Relaxed structures from a DFT study of these cases:
- bis(cyclopentadienyl)ruthenium adsorbed on a full inhibitor layer of trimethoxy(propyl)silane (bound by Si(nPr)(OMe)3 + H* → SiC5H13O2* + CH4O; 2.8 per nm²) on amorphous SiO2 with 4.1 OH per nm²
- the reaction O-[C5H13O2Si]* + RuCp2 → O-Ru(C5H5)* + [C5H13O2Si]C5H5 (RuCp2 = bis(cyclopentadienyl)ruthenium) at a full inhibitor layer of trimethoxy(propyl)silane (bound by Si(nPr)(OMe)3 + H* → SiC5H13O2* + CH4O; 2.8 per nm²) on amorphous SiO2 with 4.1 OH per nm²
- the reaction O-H* + RuCp2 → O-Ru(C5H5)* + CpH (RuCp2 = bis(cyclopentadienyl)ruthenium) at a full inhibitor layer of trimethoxy(propyl)silane (bound by Si(nPr)(OMe)3 + H* → SiC5H13O2* + CH4O; 2.8 per nm²) on amorphous SiO2 with 4.1 OH per nm²
- bis(cyclopentadienyl)ruthenium adsorbed on a full inhibitor layer of trimethoxy(propyl)silane (bound by Si(nPr)(OMe)3 + H* → SiC5H13O2* + CH4O; 2.8 per nm²), less one molecule per cell, on amorphous SiO2 with 4.1 OH per nm²
- the reaction O-H* + RuCp2 → O-Ru(C5H5)* + CpH (RuCp2 = bis(cyclopentadienyl)ruthenium) at a full inhibitor layer of trimethoxy(propyl)silane (bound by Si(nPr)(OMe)3 + H* → SiC5H13O2* + CH4O; 2.8 per nm²), less one molecule per cell, on amorphous SiO2 with 4.1 OH per nm²
- the reaction O-[C5H13O2Si]* + RuCp2 → O-Ru(C5H5)* + [C5H13O2Si]C5H5 (RuCp2 = bis(cyclopentadienyl)ruthenium) at a full inhibitor layer of trimethoxy(propyl)silane (bound by Si(nPr)(OMe)3 + H* → SiC5H13O2* + CH4O; 2.8 per nm²), less one molecule per cell, on amorphous SiO2 with 4.1 OH per nm²

They can include metastable forms and reference structures, such as a clean host or a free molecule. Learned potentials proposed many of the starting structures, and made any amorphous part.

A slab (C30H70O68RuSi33), relaxed in r2SCAN+rVV10 with the first 34 atoms held:
202
Lattice="12.0481 0 0 -0.1842 12.0409 0 0 0 32.5" pbc="T T F"
H 6.495 8.504 6
H 1.397 2.37 6.221
H 5.891 4.253 6.189
H 11.44 11.547 6.236
O 0.269 11.591 6.618
O 0.771 2.226 6.933
O 8.161 3.645 7.092
H 10.633 4.226 7.212
Si 6.606 3.958 7.436
Si 6.571 8.685 7.449
Si 0.771 0.764 7.654
O 7.192 10.182 7.744
H 2.94 4.14 7.884
Si 9.444 3.98 8.027
O 5.941 2.668 8.148
O 7.549 7.546 8.092
O 5.076 8.57 8.086
O 2.237 0.405 8.21
O 6.488 5.182 8.481
O 9.145 0.083 8.704
O 11.695 0.874 8.784
O 9.067 5.368 8.81
O 3.884 10.753 8.875
O 9.703 2.679 8.951
Si 7.654 6.183 8.968
Si 7.948 10.878 9.001
Si 3.326 0.06 9.347
Si 10.2 1.178 9.301
Si 4.285 9.267 9.312
O 8.806 9.659 9.647
O 2.968 8.441 9.835
O 6.863 11.426 10.101
O 5.329 9.28 10.562
O 2.308 11.819 10.685
Si 3.028 4.308 9.331
O 3.05 5.901 9.478
O 4.475 1.159 9.662
Si 5.37 2.508 9.666
O 4.387 3.736 9.996
O 1.801 3.628 10.145
O 7.306 6.464 10.519
Si 2.854 7.028 10.588
O 6.554 2.611 10.788
O 10.343 1.089 10.903
Si 9.197 9.466 11.213
O 1.408 6.779 11.286
O 11.741 3.273 11.549
O 10.671 10.035 11.46
O 4.121 7.057 11.615
Si 1.311 3.337 11.661
O 9.019 7.952 11.724
Si 7.113 11.465 11.716
O 9.061 3.159 11.835
Si 10.486 2.335 11.925
Si 4.974 8.42 11.931
Si 7.606 2.411 12.005
Si 7.666 7.084 11.966
Si 1.986 0.314 12.114
O 7.963 0.843 12.061
O 8.168 10.331 12.098
O 1.981 1.946 12.189
O 0.291 11.872 12.317
O 6.409 7.974 12.523
O 1.722 4.581 12.65
Si 1.175 6.123 12.76
Si 11.402 10.645 12.763
O 5.889 11.284 12.762
O 4.003 9.294 12.883
O 7.953 5.944 13.049
O 2.724 11.649 13.236
O 0.262 9.406 13.266
O 10.758 1.838 13.425
O 11.72 6.088 13.371
O 7.084 2.771 13.491
H 9.338 3.904 13.677
O 1.925 7.21 13.726
O 10.339 11.28 13.825
Si 3.331 10.326 13.945
Si 1.115 8.522 14.318
Si 5.925 11.3 14.409
Si 10.312 0.718 14.509
H 4.593 3.441 14.569
O 9.226 4.242 14.573
H 5.251 5.088 14.577
Si 8.528 5.711 14.558
H 2.869 1.878 14.714
O 6.261 0.766 14.921
O 8.795 1.119 14.916
Si 7.384 1.932 14.879
Si 11.271 6.526 14.901
O 9.692 6.821 14.856
O 2.26 9.519 14.854
O 4.481 10.814 14.95
H 3.534 4.804 14.97
O 7.015 10.285 15.026
C 4.548 4.412 15.071
H 4.37 7.759 15.113
H 1.314 2.575 15.216
O 0.036 7.884 15.334
C 2.195 2.017 15.559
H 9.884 9.644 15.579
O 7.395 5.768 15.685
O 11.237 0.798 15.812
H 6.984 6.63 15.916
O 11.675 5.387 15.961
O 1.849 0.735 16.061
O 7.133 2.867 16.149
C 4.671 7.835 16.16
O 6.081 8.031 16.245
H 2.714 2.603 16.321
Si 6.942 9.416 16.43
O 4.849 4.311 16.455
H 4.126 8.653 16.633
C 9.599 9.553 16.626
H 4.43 6.895 16.66
Si 0.435 0.323 16.761
O 8.399 8.794 16.751
O 0.25 10.731 16.796
H 2.25 5.84 16.958
H 4.805 1.171 17.106
H 9.913 3.054 17.069
H 9.484 10.554 17.057
Si 5.942 3.341 17.181
H 10.392 9.033 17.158
H 2.184 10.161 17.312
H 9.328 4.684 17.422
H 2.075 4.218 17.557
Si -0.03 5.414 17.572
H 0.893 8.961 17.594
C 1.151 10.019 17.644
H 5.352 10.927 17.552
H 7.012 11.426 17.685
C 9.869 3.829 17.836
C 1.8 5.256 17.772
C 6.356 10.548 17.774
C 5.166 1.825 17.908
H 5.793 6.051 18.194
O 11.534 6.835 18.218
H 10.067 0.861 18.281
H 0.268 2.164 18.306
O 11.196 4.18 18.252
H 7.558 5.977 18.308
H 9.493 7.226 18.273
C 0.169 1.079 18.425
H 5.979 1.272 18.395
H 3.147 2.405 18.424
O 6.589 4.151 18.431
H 9.321 3.462 18.706
C 6.628 5.543 18.679
H 1.061 10.352 18.683
C 4.051 2.057 18.933
C 10.332 7.044 18.95
H 5.346 8.14 18.866
C 10.845 0.761 19.048
H 10.854 10.635 18.959
H 0.972 0.778 19.107
H 3.483 5.515 19.087
C 2.4 5.681 19.116
H 3.246 12.026 19.052
C 6.409 10.006 19.209
H 2.254 6.757 19.254
H 4.31 9.485 19.349
H 7.38 9.531 19.388
C 5.288 9.02 19.51
H 4.331 2.857 19.627
H 10.107 6.184 19.587
H 10.468 7.924 19.581
C 3.736 0.793 19.724
C 10.583 11.414 19.673
H 8.164 1.27 19.789
H 10.605 1.506 19.812
H 6.562 5.7 19.759
H 6.346 10.845 19.909
H 9.571 11.197 20.023
H 1.878 3.851 20.162
H 4.62 0.457 20.273
C 1.798 4.933 20.299
H 2.935 0.954 20.449
H 0.738 5.169 20.418
H 6.416 3.163 20.515
H 10.729 3.814 20.525
H 5.326 8.677 20.545
H 11.257 11.334 20.53
C 7.759 1.404 20.781
C 6.822 2.41 21.171
H 2.3 5.192 21.233
C 10.386 3.811 21.55
H 8.919 5.506 21.607
C 8.07 0.617 21.934
H 8.564 11.82 21.971
C 9.436 4.712 22.124
Ru 8.668 2.682 22.294
H 11.538 2.122 22.46
C 6.552 2.243 22.563
C 10.82 2.919 22.577
C 7.323 1.137 23.035
H 5.886 2.849 23.158
C 9.286 4.377 23.506
C 10.142 3.268 23.785
H 7.34 0.759 24.046
H 8.641 4.875 24.212
H 10.256 2.781 24.741

A slab (C30H70O68RuSi33), relaxed in r2SCAN+rVV10 with the first 34 atoms held:
202
Lattice="12.0481 0 0 -0.1842 12.0409 0 0 0 32.5" pbc="T T F"
H 6.495 8.504 6
H 1.397 2.37 6.221
H 5.891 4.253 6.189
H 11.44 11.547 6.236
O 0.269 11.591 6.618
O 0.771 2.226 6.933
O 8.161 3.645 7.092
H 10.633 4.226 7.212
Si 6.606 3.958 7.436
Si 6.571 8.685 7.449
Si 0.771 0.764 7.654
O 7.192 10.182 7.744
H 2.94 4.14 7.884
Si 9.444 3.98 8.027
O 5.941 2.668 8.148
O 7.549 7.546 8.092
O 5.076 8.57 8.086
O 2.237 0.405 8.21
O 6.488 5.182 8.481
O 9.145 0.083 8.704
O 11.695 0.874 8.784
O 9.067 5.368 8.81
O 3.884 10.753 8.875
O 9.703 2.679 8.951
Si 7.654 6.183 8.968
Si 7.948 10.878 9.001
Si 3.326 0.06 9.347
Si 10.2 1.178 9.301
Si 4.285 9.267 9.312
O 8.806 9.659 9.647
O 2.968 8.441 9.835
O 6.863 11.426 10.101
O 5.329 9.28 10.562
O 2.308 11.819 10.685
Si 3.023 4.307 9.328
O 3.044 5.9 9.47
O 4.474 1.16 9.663
Si 5.363 2.512 9.659
O 4.382 3.738 9.995
O 1.8 3.62 10.141
O 7.314 6.465 10.519
Si 2.853 7.026 10.583
O 6.56 2.628 10.758
O 10.339 1.084 10.903
Si 9.198 9.48 11.218
O 1.404 6.777 11.275
O 11.747 3.262 11.547
O 10.661 10.062 11.494
O 4.124 7.049 11.606
Si 1.316 3.332 11.661
O 9.025 7.964 11.726
Si 7.107 11.472 11.72
O 9.064 3.166 11.809
Si 10.482 2.336 11.918
Si 4.982 8.408 11.924
O 7.939 0.861 12.049
Si 7.603 2.432 11.978
Si 7.681 7.081 11.966
Si 1.981 0.313 12.114
O 8.168 10.343 12.103
O 1.991 1.945 12.197
O 0.284 11.885 12.328
O 6.415 7.961 12.521
O 1.726 4.581 12.64
Si 1.172 6.12 12.75
Si 11.391 10.67 12.803
O 5.903 11.271 12.788
O 4.007 9.285 12.871
O 7.996 5.94 13.038
O 2.705 11.629 13.237
O 0.24 9.422 13.304
O 10.729 1.856 13.425
O 7.056 2.825 13.444
O 11.721 6.083 13.366
H 9.376 3.865 13.664
O 1.921 7.214 13.707
Si 3.327 10.304 13.931
O 10.351 11.319 13.882
Si 1.108 8.512 14.322
Si 5.895 11.357 14.434
Si 10.251 0.764 14.524
H 5.339 4.828 14.514
Si 8.549 5.665 14.548
H 4.428 3.3 14.578
O 9.235 4.192 14.56
O 8.702 1.118 14.842
Si 7.321 1.978 14.831
H 4.467 7.645 14.825
O 6.152 0.854 14.865
H 3.591 4.837 14.864
Si 11.304 6.479 14.919
O 9.718 6.754 14.899
O 2.266 9.499 14.855
O 4.458 10.819 14.942
H 1.264 2.233 14.978
C 4.528 4.298 15.019
O 6.994 10.44 15.179
O 0.047 7.856 15.346
H 2.68 1.216 15.365
H 9.615 9.292 15.392
C 2.005 1.988 15.747
O 7.392 5.726 15.651
H 7.004 6.615 15.832
O 11.078 0.956 15.877
O 11.791 5.316 15.918
C 4.772 7.659 15.873
H 2.587 2.883 15.967
O 6.155 7.998 15.972
O 7.102 2.907 16.107
H 4.637 6.661 16.289
O 4.771 4.232 16.42
H 4.147 8.368 16.418
Si 6.821 9.42 16.468
C 9.538 9.481 16.461
H 9.64 10.552 16.641
O 0.32 11.053 16.649
Si 0.109 0.557 17.037
O 1.381 1.57 16.951
H 2.176 6.789 17.031
H 10.337 8.948 16.972
O 8.296 9.002 16.976
H 4.797 1.166 17.103
H 9.552 2.82 17.088
Si 5.915 3.329 17.163
H 9.16 4.531 17.295
H 0.808 9.186 17.321
H 2.142 10.357 17.366
H 4.784 10.376 17.366
C 1.068 10.223 17.528
H 9.023 0.339 17.644
H 1.941 4.254 17.627
Si 11.798 5.212 17.562
C 9.629 3.666 17.769
C 5.752 10.125 17.811
C 5.233 1.776 17.903
C 2.324 6.357 18.03
O 10.988 6.577 17.984
O 11.001 3.899 18.084
H 3.385 6.095 18.082
H 5.811 6.108 18.136
H 6.167 11.084 18.134
C 1.483 5.083 18.18
H 7.575 5.956 18.198
H 6.095 1.204 18.273
O 6.526 4.179 18.401
C 6.639 5.574 18.61
H 0.841 10.432 18.578
C 9.052 0.204 18.729
H 3.362 2.536 18.674
H 9.088 3.444 18.691
H 5.237 8.212 18.7
H 3.24 0.045 18.821
C 11.554 0.691 18.78
H 10.433 10.771 18.863
H 11.284 1.735 18.961
C 4.223 1.963 19.037
H 0.966 7.714 19.039
H 2.635 8.287 18.984
C 5.542 9.211 19.032
H 8.104 11.515 18.998
C 2.009 7.398 19.096
H 9.579 7.561 19.078
H 8.78 1.161 19.18
H 1.471 4.765 19.229
C 10.331 6.784 19.224
C 10.239 11.79 19.215
H 0.4 0.52 19.394
H 7.643 8.768 19.361
C 3.733 0.635 19.599
H 9.836 5.872 19.571
H 4.702 9.595 19.621
H 6.608 5.753 19.688
H 4.68 2.552 19.837
H 4.107 4.862 19.819
C 6.771 9.1 19.927
H 4.569 0.043 19.984
H 11.039 7.112 19.992
H 2.187 6.99 20.093
H 10.218 11.73 20.308
H 3.02 0.777 20.415
H 7.014 10.069 20.371
H 7.171 3.188 20.454
H 6.61 8.397 20.747
C 3.96 5.028 20.874
H 4.949 7.007 21.223
H 2.811 3.215 21.508
C 7.058 3.315 21.521
C 4.416 6.158 21.622
C 3.276 4.153 21.772
H 8.085 5.27 21.903
H 5.905 1.498 22.138
C 7.527 4.429 22.285
C 6.376 2.43 22.41
Ru 5.352 4.352 22.397
C 4.02 5.977 22.983
C 3.315 4.737 23.075
C 7.134 4.231 23.645
C 6.423 2.995 23.722
H 4.214 6.658 23.796
H 2.885 4.318 23.972
H 7.343 4.896 24.468
H 5.999 2.563 24.615

A slab (C30H70O68RuSi33), relaxed in r2SCAN+rVV10 with the first 34 atoms held:
202
Lattice="12.0481 0 0 -0.1842 12.0409 0 0 0 32.5" pbc="T T F"
H 6.495 8.504 6
H 1.397 2.37 6.221
H 5.891 4.253 6.189
H 11.44 11.547 6.236
O 0.269 11.591 6.618
O 0.771 2.226 6.933
O 8.161 3.645 7.092
H 10.633 4.226 7.212
Si 6.606 3.958 7.436
Si 6.571 8.685 7.449
Si 0.771 0.764 7.654
O 7.192 10.182 7.744
H 2.94 4.14 7.884
Si 9.444 3.98 8.027
O 5.941 2.668 8.148
O 7.549 7.546 8.092
O 5.076 8.57 8.086
O 2.237 0.405 8.21
O 6.488 5.182 8.481
O 9.145 0.083 8.704
O 11.695 0.874 8.784
O 9.067 5.368 8.81
O 3.884 10.753 8.875
O 9.703 2.679 8.951
Si 7.654 6.183 8.968
Si 7.948 10.878 9.001
Si 3.326 0.06 9.347
Si 10.2 1.178 9.301
Si 4.285 9.267 9.312
O 8.806 9.659 9.647
O 2.968 8.441 9.835
O 6.863 11.426 10.101
O 5.329 9.28 10.562
O 2.308 11.819 10.685
Si 3.028 4.306 9.331
O 3.054 5.899 9.475
O 4.476 1.158 9.663
Si 5.37 2.508 9.665
O 4.385 3.734 9.998
O 1.8 3.629 10.148
O 7.307 6.467 10.517
Si 2.86 7.027 10.585
O 6.558 2.615 10.782
O 10.345 1.087 10.903
Si 9.2 9.469 11.212
O 1.414 6.775 11.281
O 10.673 10.042 11.455
O 11.746 3.264 11.562
O 4.127 7.054 11.611
Si 1.315 3.333 11.667
O 9.026 7.954 11.722
Si 7.114 11.467 11.718
O 9.068 3.156 11.838
Si 10.489 2.326 11.933
Si 4.981 8.416 11.931
Si 7.608 2.415 12
Si 7.674 7.083 11.962
Si 1.992 0.313 12.117
O 7.963 0.847 12.055
O 8.171 10.333 12.098
O 1.989 1.945 12.195
O 0.297 11.872 12.329
O 6.417 7.972 12.522
O 1.724 4.58 12.653
Si 1.178 6.122 12.755
Si 11.405 10.643 12.762
O 5.902 11.29 12.78
O 4.013 9.287 12.888
O 7.967 5.937 13.036
O 2.742 11.646 13.225
O 0.263 9.399 13.257
O 10.754 1.823 13.432
O 11.719 6.095 13.356
O 7.079 2.781 13.483
H 9.345 3.893 13.668
O 1.928 7.207 13.723
O 10.338 11.267 13.828
Si 3.338 10.324 13.941
Si 1.117 8.519 14.311
Si 5.922 11.325 14.428
Si 10.292 0.703 14.51
Si 8.536 5.7 14.546
H 4.611 3.43 14.628
O 9.242 4.235 14.564
H 5.211 5.099 14.597
H 2.854 1.933 14.715
O 2.26 9.52 14.846
O 6.228 0.801 14.928
O 8.771 1.107 14.895
Si 7.374 1.946 14.873
Si 11.274 6.523 14.889
O 9.695 6.811 14.856
H 3.513 4.763 15.032
O 4.483 10.81 14.953
C 4.542 4.407 15.116
H 4.249 7.654 15.14
O 7.023 10.346 15.085
H 1.341 2.619 15.34
O 0.038 7.882 15.327
C 2.202 1.985 15.586
O 7.389 5.753 15.66
H 9.816 9.75 15.691
O 11.186 0.771 15.838
O 1.809 0.662 15.922
O 11.708 5.371 15.928
H 6.956 6.615 15.851
O 7.159 2.894 16.138
O 6.042 8.01 16.101
C 4.635 7.788 16.153
H 2.759 2.443 16.409
Si 6.888 9.383 16.42
O 4.876 4.336 16.495
H 4.115 8.624 16.623
Si 0.432 0.287 16.715
H 4.452 6.872 16.719
C 9.553 9.503 16.719
O 8.338 8.758 16.762
O 0.214 10.697 16.791
H 2.22 5.909 16.98
H 10.343 8.884 17.139
H 4.896 1.238 17.225
H 9.879 3.018 17.159
Si 6.017 3.409 17.203
H 2.151 10.102 17.264
H 9.47 10.428 17.302
H 5.194 10.805 17.435
H 9.355 4.676 17.483
Si -0.048 5.403 17.542
H 2.114 4.287 17.6
H 0.847 8.932 17.601
C 1.126 9.987 17.627
C 1.784 5.314 17.794
C 6.118 10.348 17.805
C 9.887 3.817 17.901
C 5.284 1.908 18.003
H 6.783 11.195 18.025
O 11.351 6.812 18.067
H 0.37 2.173 18.202
O 11.242 4.144 18.246
H 7.711 6.061 18.196
H 5.944 6.186 18.219
H 10.19 0.823 18.387
C 0.293 1.093 18.369
O 6.704 4.26 18.403
H 6.113 1.362 18.471
H 3.302 2.556 18.569
C 6.8 5.652 18.639
H 1.072 10.342 18.66
H 9.369 3.491 18.805
H 5.225 8.69 18.883
H 1.147 0.823 19.001
C 11.021 0.792 19.103
C 4.203 2.169 19.056
H 3.434 5.715 19.117
C 2.341 5.792 19.139
C 5.839 9.571 19.102
H 10.937 10.656 19.143
H 3.532 0.111 19.182
H 9.943 7.762 19.204
H 7.705 8.463 19.212
H 2.11 6.855 19.27
C 10.756 7.044 19.333
H 4.532 2.953 19.747
H 6.822 5.81 19.72
C 3.861 0.914 19.85
H 10.813 1.586 19.824
H 10.348 6.122 19.76
C 7.107 9.138 19.827
H 5.241 10.2 19.768
C 10.829 11.496 19.832
H 8.329 1.016 19.877
H 11.489 7.462 20.03
H 7.728 10.007 20.064
H 1.986 3.932 20.2
C 1.8 5.002 20.324
H 4.741 0.558 20.393
H 6.826 3.184 20.363
H 0.72 5.129 20.43
H 9.897 11.356 20.383
H 3.068 1.097 20.58
H 10.867 3.725 20.601
H 11.648 11.443 20.556
C 7.876 1.268 20.825
H 6.872 8.631 20.766
C 7.075 2.422 21.086
H 2.262 5.318 21.261
C 10.603 3.588 21.639
C 7.976 0.513 22.034
H 9.308 5.363 22.079
H 11.667 1.694 22.182
H 8.327 11.626 22.167
Ru 8.852 2.488 22.347
C 9.784 4.458 22.423
C 6.677 2.377 22.457
C 11.031 2.514 22.479
C 7.235 1.2 23.044
H 6.062 3.106 22.963
C 9.707 3.922 23.746
C 10.479 2.721 23.78
H 7.115 0.882 24.068
H 10.622 2.083 24.639
H 9.165 4.351 24.574

A slab (C20H60O68Si33), relaxed in r2SCAN+rVV10 with the first 34 atoms held:
181
Lattice="12.0481 0 0 -0.1842 12.0409 0 0 0 30" pbc="T T F"
H 6.495 8.504 6
H 1.397 2.37 6.221
H 5.891 4.253 6.189
H 11.44 11.547 6.235
O 0.269 11.591 6.618
O 0.771 2.226 6.933
O 8.161 3.645 7.092
H 10.633 4.226 7.212
Si 6.606 3.958 7.436
Si 6.571 8.685 7.449
Si 0.771 0.764 7.654
O 7.192 10.182 7.744
H 2.94 4.14 7.884
Si 9.444 3.98 8.027
O 5.941 2.668 8.148
O 7.549 7.546 8.092
O 5.076 8.57 8.086
O 2.237 0.405 8.21
O 6.488 5.182 8.481
O 9.145 0.083 8.704
O 11.695 0.874 8.784
O 9.067 5.368 8.81
O 3.884 10.753 8.875
O 9.703 2.679 8.951
Si 7.654 6.183 8.968
Si 7.948 10.878 9.001
Si 3.326 0.06 9.346
Si 10.2 1.178 9.301
Si 4.285 9.267 9.312
O 8.806 9.659 9.647
O 2.968 8.441 9.835
O 6.863 11.426 10.101
O 5.329 9.28 10.562
O 2.308 11.819 10.685
Si 3.028 4.306 9.331
O 3.049 5.9 9.479
O 4.476 1.159 9.663
Si 5.371 2.508 9.666
O 4.387 3.736 9.997
O 1.802 3.626 10.147
O 7.304 6.464 10.518
Si 2.855 7.029 10.589
O 6.555 2.612 10.788
O 10.344 1.087 10.902
Si 9.196 9.465 11.213
O 1.41 6.781 11.287
O 10.671 10.031 11.456
O 11.743 3.269 11.554
O 4.122 7.057 11.614
Si 1.313 3.335 11.665
O 9.018 7.951 11.725
Si 7.112 11.465 11.716
O 9.065 3.154 11.841
Si 10.49 2.328 11.93
Si 4.974 8.42 11.932
Si 7.607 2.409 12.005
Si 7.664 7.083 11.966
Si 1.987 0.314 12.114
O 7.964 0.842 12.056
O 8.168 10.33 12.099
O 1.983 1.946 12.195
O 0.292 11.87 12.312
O 6.409 7.975 12.524
O 1.722 4.581 12.651
Si 1.176 6.123 12.76
Si 11.409 10.639 12.756
O 5.889 11.288 12.765
O 4.003 9.294 12.885
O 7.95 5.94 13.046
O 2.723 11.647 13.235
O 0.275 9.402 13.252
O 10.764 1.824 13.426
O 11.718 6.093 13.363
O 7.083 2.766 13.492
H 9.334 3.9 13.653
O 1.926 7.205 13.731
O 10.348 11.266 13.826
Si 3.328 10.325 13.947
Si 1.116 8.52 14.316
Si 5.921 11.302 14.412
Si 10.311 0.703 14.506
H 4.617 3.379 14.63
O 9.241 4.235 14.554
H 5.239 5.039 14.63
Si 8.532 5.698 14.551
H 2.909 1.832 14.766
O 6.255 0.768 14.93
O 8.789 1.097 14.897
Si 7.388 1.925 14.878
Si 11.27 6.526 14.894
O 9.689 6.814 14.855
O 2.257 9.519 14.858
H 3.531 4.72 15.037
O 7.01 10.284 15.028
O 4.478 10.814 14.952
C 4.555 4.35 15.131
H 4.343 7.706 15.07
H 1.381 2.56 15.299
O 0.027 7.891 15.325
C 2.234 1.946 15.613
H 9.857 9.634 15.587
O 7.398 5.742 15.68
O 11.214 0.784 15.824
O 11.69 5.39 15.95
H 6.977 6.601 15.899
O 1.83 0.65 16.03
C 4.652 7.795 16.114
O 7.168 2.86 16.152
O 6.06 8.002 16.186
H 2.768 2.46 16.416
Si 6.917 9.383 16.409
O 4.868 4.257 16.513
H 4.42 6.859 16.626
H 4.104 8.614 16.582
C 9.571 9.523 16.631
O 8.372 8.761 16.742
Si 0.415 0.294 16.759
O 0.187 10.704 16.824
H 9.937 3.068 17.033
H 2.258 5.894 16.98
H 9.456 10.517 17.079
H 4.876 1.156 17.173
Si 6.006 3.323 17.221
H 10.364 8.996 17.153
H 2.113 10.1 17.325
H 9.353 4.694 17.405
H 2.11 4.245 17.51
Si -0.018 5.412 17.561
H 0.803 8.928 17.63
H 5.311 10.865 17.557
C 1.082 9.982 17.669
H 6.972 11.356 17.712
C 9.892 3.832 17.81
C 1.814 5.269 17.766
C 6.313 10.478 17.775
C 5.277 1.795 17.969
H 0.336 2.186 18.238
O 11.216 4.175 18.238
H 5.812 6.026 18.155
O 11.54 6.831 18.211
H 7.575 6.008 18.312
H 9.498 7.21 18.291
H 10.097 0.971 18.364
C 0.213 1.109 18.405
H 6.109 1.231 18.41
O 6.66 4.156 18.45
H 3.346 2.533 18.599
H 9.338 3.456 18.669
C 6.649 5.554 18.672
H 1.009 10.325 18.706
H 5.218 8.086 18.81
H 3.355 0.04 18.937
C 4.211 2.027 19.041
C 10.346 7.032 18.958
H 1.029 0.815 19.073
C 10.907 0.865 19.094
H 3.479 5.515 19.109
C 2.392 5.654 19.131
H 10.762 10.731 19.052
C 6.36 9.896 19.194
H 2.217 6.72 19.309
H 4.245 9.456 19.348
H 7.314 9.379 19.351
C 5.204 8.947 19.481
H 10.13 6.17 19.596
H 10.485 7.913 19.588
C 3.76 0.723 19.69
H 6.551 5.731 19.745
H 10.741 1.649 19.839
H 4.598 2.707 19.808
C 10.621 11.543 19.769
H 6.336 10.716 19.918
H 1.936 3.774 20.116
H 4.603 0.221 20.172
H 9.645 11.406 20.238
C 1.798 4.846 20.278
H 2.991 0.888 20.448
H 0.723 5.022 20.372
H 5.242 8.568 20.504
H 11.383 11.436 20.546
H 2.265 5.105 21.23
